Relaxed structures from a DFT study of CH3C(CH2)NH adsorbed on Ni/Si-terminated NiSi(111)

They can include metastable forms and reference structures, such as a clean host or a free molecule. Learned potentials proposed many of the starting structures, and made any amorphous part.

A slab (C3H6NNi42Si48), relaxed in rev-vdW-DF2 with the first 51 atoms held:
100
Lattice="12.2077 0 0 -3.6401 9.4845 0 0 0 25" pbc="T T F"
Si 10.925 0.632 6
Si 5.643 3.794 6
Si 0.36 6.955 6
Ni 10.224 2.833 6.214
Ni 4.942 5.995 6.214
Ni -0.341 9.156 6.214
Si 5.426 0.475 6.349
Si 0.144 3.637 6.349
Si 7.069 6.798 6.349
Si 1.746 1.488 6.425
Si 8.671 4.65 6.425
Si 3.389 7.811 6.425
Ni 3.874 2.291 6.56
Ni -1.409 5.453 6.56
Ni 5.516 8.614 6.56
Si 8.455 1.331 6.774
Si 3.172 4.492 6.774
Si -2.11 7.654 6.774
Ni 6.365 2.25 7.511
Ni 1.083 5.412 7.511
Ni 8.008 8.573 7.511
Ni -0.119 1.743 7.78
Ni 6.806 4.905 7.78
Ni 1.523 8.066 7.78
Si 9.998 2.662 8.517
Si 4.716 5.824 8.517
Si -0.567 8.985 8.517
Ni 2.372 1.702 8.731
Ni 9.297 4.863 8.731
Ni 4.015 8.025 8.731
Si 6.102 0.357 8.942
Si 4.499 2.505 8.866
Si 0.82 3.518 8.942
Si -0.783 5.667 8.866
Si 7.745 6.68 8.942
Si 6.142 8.828 8.866
Ni 8.229 1.16 9.077
Ni 2.947 4.321 9.077
Ni -2.336 7.483 9.077
Si 0.603 0.2 9.291
Si 7.528 3.361 9.291
Si 2.246 6.522 9.291
Ni 10.721 1.119 10.028
Ni 5.438 4.28 10.028
Ni 0.156 7.441 10.028
Ni 4.236 0.612 10.296
Ni -1.046 3.773 10.296
Ni 5.879 6.934 10.296
Si 2.147 1.531 11.033
Si 9.072 4.692 11.033
Si 3.789 7.854 11.033
Ni 6.725 0.576 11.24
Ni 1.442 3.713 11.236
Ni 8.369 6.889 11.221
Si 8.867 1.345 11.417
Si 3.58 4.505 11.417
Si -1.719 7.67 11.404
Si 5.175 2.379 11.473
Si -0.111 5.527 11.455
Si 6.831 8.69 11.504
Ni 0.404 0.018 11.595
Ni 7.304 3.171 11.582
Ni 2.037 6.328 11.574
Si 1.368 8.551 11.723
Si -0.349 2.232 11.785
Si 6.624 5.395 11.794
Ni 4.505 6.295 12.543
Ni 9.734 3.146 12.552
Ni -0.801 9.417 12.583
Ni 3.272 2.588 12.834
Ni -1.977 5.784 12.854
Ni 4.941 8.939 12.857
Si 1.24 3.39 13.62
Si 8.219 6.625 13.629
Si 6.553 0.32 13.657
Ni 5.699 2.508 13.711
Ni 0.485 5.638 13.672
Ni 7.455 8.898 13.719
Si 7.832 3.223 13.945
Ni 1.284 8.119 13.869
Si 1.019 0.443 14.018
Si 9.451 1.232 14.05
Ni -0.62 1.959 13.97
Si 4.239 4.365 14.004
Ni 6.425 5.039 13.981
Si 2.618 6.254 13.961
Si -0.902 7.475 13.982
Si 4.143 0.891 14.246
Si -1.12 4.135 14.241
Si 5.901 7.268 14.21
N -1.487 8.037 15.527
C -1.736 9.473 15.74
C 3.226 0.763 15.925
H -2.02 7.418 16.139
H 3.016 1.792 16.264
H 3.841 0.265 16.694
H 8.579 9.141 16.768
C 0.963 0.192 16.922
H 0.729 1.259 17.052
H -2.206 9.308 17.85

A slab (C3H6NNi42Si48), relaxed in rev-vdW-DF2 with the first 51 atoms held:
100
Lattice="12.2077 0 0 -3.6401 9.4845 0 0 0 25" pbc="T T F"
Si 10.925 0.632 6
Si 5.643 3.794 6
Si 0.36 6.955 6
Ni 10.224 2.833 6.214
Ni 4.942 5.995 6.214
Ni -0.341 9.156 6.214
Si 5.426 0.475 6.349
Si 0.144 3.637 6.349
Si 7.069 6.798 6.349
Si 1.746 1.488 6.425
Si 8.671 4.65 6.425
Si 3.389 7.811 6.425
Ni 3.874 2.291 6.56
Ni -1.409 5.453 6.56
Ni 5.516 8.614 6.56
Si 8.455 1.331 6.774
Si 3.172 4.492 6.774
Si -2.11 7.654 6.774
Ni 6.365 2.25 7.511
Ni 1.083 5.412 7.511
Ni 8.008 8.573 7.511
Ni -0.119 1.743 7.78
Ni 6.806 4.905 7.78
Ni 1.523 8.066 7.78
Si 9.998 2.662 8.517
Si 4.716 5.824 8.517
Si -0.567 8.985 8.517
Ni 2.372 1.702 8.731
Ni 9.297 4.863 8.731
Ni 4.015 8.025 8.731
Si 6.102 0.357 8.942
Si 4.499 2.505 8.866
Si 0.82 3.518 8.942
Si -0.783 5.667 8.866
Si 7.745 6.68 8.942
Si 6.142 8.828 8.866
Ni 8.229 1.16 9.077
Ni 2.947 4.321 9.077
Ni -2.336 7.483 9.077
Si 0.603 0.2 9.291
Si 7.528 3.361 9.291
Si 2.246 6.522 9.291
Ni 10.721 1.119 10.028
Ni 5.438 4.28 10.028
Ni 0.156 7.441 10.028
Ni 4.236 0.612 10.296
Ni -1.046 3.773 10.296
Ni 5.879 6.934 10.296
Si 2.147 1.531 11.033
Si 9.072 4.692 11.033
Si 3.789 7.854 11.033
Ni 8.357 6.894 11.231
Ni 6.71 0.563 11.267
Ni 1.417 3.709 11.28
Si 8.857 1.331 11.413
Si 5.183 2.385 11.436
Si 3.575 4.522 11.394
Si -1.716 7.672 11.396
Si -0.11 5.538 11.469
Si 6.826 8.695 11.499
Ni 0.4 0.041 11.626
Ni 7.311 3.165 11.577
Ni 2.026 6.323 11.584
Si -0.351 2.226 11.832
Si 6.607 5.386 11.788
Si 1.335 8.539 11.768
Ni 9.743 3.13 12.533
Ni -0.791 9.435 12.537
Ni 4.491 6.3 12.561
Ni 3.285 2.621 12.744
Ni -2.009 5.775 12.793
Ni 4.936 8.941 12.868
Si 8.197 6.598 13.621
Si 6.491 0.269 13.67
Ni 5.703 2.5 13.669
Ni 0.461 5.639 13.737
Ni 7.405 8.858 13.734
Si 1.465 3.531 13.82
Si 7.832 3.182 13.932
Si 2.593 6.382 13.935
Ni 1.133 8.161 13.938
Ni -0.638 1.965 14.042
Si 4.22 4.365 13.995
Ni 6.421 5.019 13.98
Si -1.055 7.501 13.994
Si 9.458 1.23 14.079
Si -2.614 9.358 14.095
Si 4.07 0.979 14.221
Si -1.173 4.155 14.156
Si 5.861 7.243 14.242
N 0.993 2.376 15.177
C 1.581 1.054 15.585
C 3.096 1.112 15.862
H 0.674 2.897 16.006
H 3.356 2.058 16.372
H 3.378 0.288 16.537
H 11.954 0.571 16.682
C 0.834 0.598 16.846
H -2.476 9.076 17.144
H 1.051 1.286 17.684

A slab (C3H6NNi42Si48), relaxed in rev-vdW-DF2 with the first 51 atoms held:
100
Lattice="12.2077 0 0 -3.6401 9.4845 0 0 0 25" pbc="T T F"
Si 10.925 0.632 6
Si 5.643 3.794 6
Si 0.36 6.955 6
Ni 10.224 2.833 6.214
Ni 4.942 5.995 6.214
Ni -0.341 9.156 6.214
Si 5.426 0.475 6.349
Si 0.144 3.637 6.349
Si 7.069 6.798 6.349
Si 1.746 1.488 6.425
Si 8.671 4.65 6.425
Si 3.389 7.811 6.425
Ni 3.874 2.291 6.56
Ni -1.409 5.453 6.56
Ni 5.516 8.614 6.56
Si 8.455 1.331 6.774
Si 3.172 4.492 6.774
Si -2.11 7.654 6.774
Ni 6.365 2.25 7.511
Ni 1.083 5.412 7.511
Ni 8.008 8.573 7.511
Ni -0.119 1.743 7.78
Ni 6.806 4.905 7.78
Ni 1.523 8.066 7.78
Si 9.998 2.662 8.517
Si 4.716 5.824 8.517
Si -0.567 8.985 8.517
Ni 2.372 1.702 8.731
Ni 9.297 4.863 8.731
Ni 4.015 8.025 8.731
Si 6.102 0.357 8.942
Si 4.499 2.505 8.866
Si 0.82 3.518 8.942
Si -0.783 5.667 8.866
Si 7.745 6.68 8.942
Si 6.142 8.828 8.866
Ni 8.229 1.16 9.077
Ni 2.947 4.321 9.077
Ni -2.336 7.483 9.077
Si 0.603 0.2 9.291
Si 7.528 3.361 9.291
Si 2.246 6.522 9.291
Ni 10.721 1.119 10.028
Ni 5.438 4.28 10.028
Ni 0.156 7.441 10.028
Ni 4.236 0.612 10.296
Ni -1.046 3.773 10.296
Ni 5.879 6.934 10.296
Si 2.147 1.531 11.033
Si 9.072 4.692 11.033
Si 3.789 7.854 11.033
Ni 8.374 6.887 11.24
Ni 6.709 0.553 11.268
Si 8.86 1.313 11.412
Si 5.23 2.384 11.394
Ni 1.399 3.73 11.359
Si 3.576 4.523 11.383
Si -1.694 7.668 11.433
Si -0.106 5.556 11.466
Si 6.817 8.69 11.475
Ni 0.395 0.023 11.612
Ni 7.341 3.159 11.57
Ni 2.038 6.319 11.561
Si -0.332 2.203 11.813
Si 6.619 5.383 11.787
Si 1.316 8.53 11.793
Ni 3.336 2.575 12.632
Ni 9.754 3.107 12.555
Ni 4.485 6.29 12.581
Ni -0.819 9.467 12.598
Ni 4.916 8.907 12.849
Ni -1.959 5.761 12.863
Ni 5.741 2.503 13.615
Si 8.191 6.544 13.626
Si 6.496 0.287 13.663
Ni 0.568 5.681 13.718
Ni 7.368 8.785 13.685
Si 7.852 3.225 13.93
Si 4.258 4.325 13.942
Si 2.63 6.627 13.871
Ni 11.498 1.82 14.001
Si -0.875 4.027 13.977
Ni 6.419 5.009 13.983
Ni 1.087 8.274 14.001
Si -2.691 9.421 13.996
Si 9.376 1.178 14.065
Si 1.876 3.736 14.066
Si -1.051 7.527 14.055
Si 4.049 1.068 14.259
Si 5.844 7.219 14.28
N 0.821 1.334 15.192
C 1.816 2.385 15.567
C 3.174 1.698 15.856
H 0.384 0.971 16.051
H 3.863 2.406 16.348
H 2.999 0.87 16.568
H 0.311 3.531 16.667
C 1.311 3.097 16.825
H 1.996 3.91 17.109
H 1.256 2.39 17.674
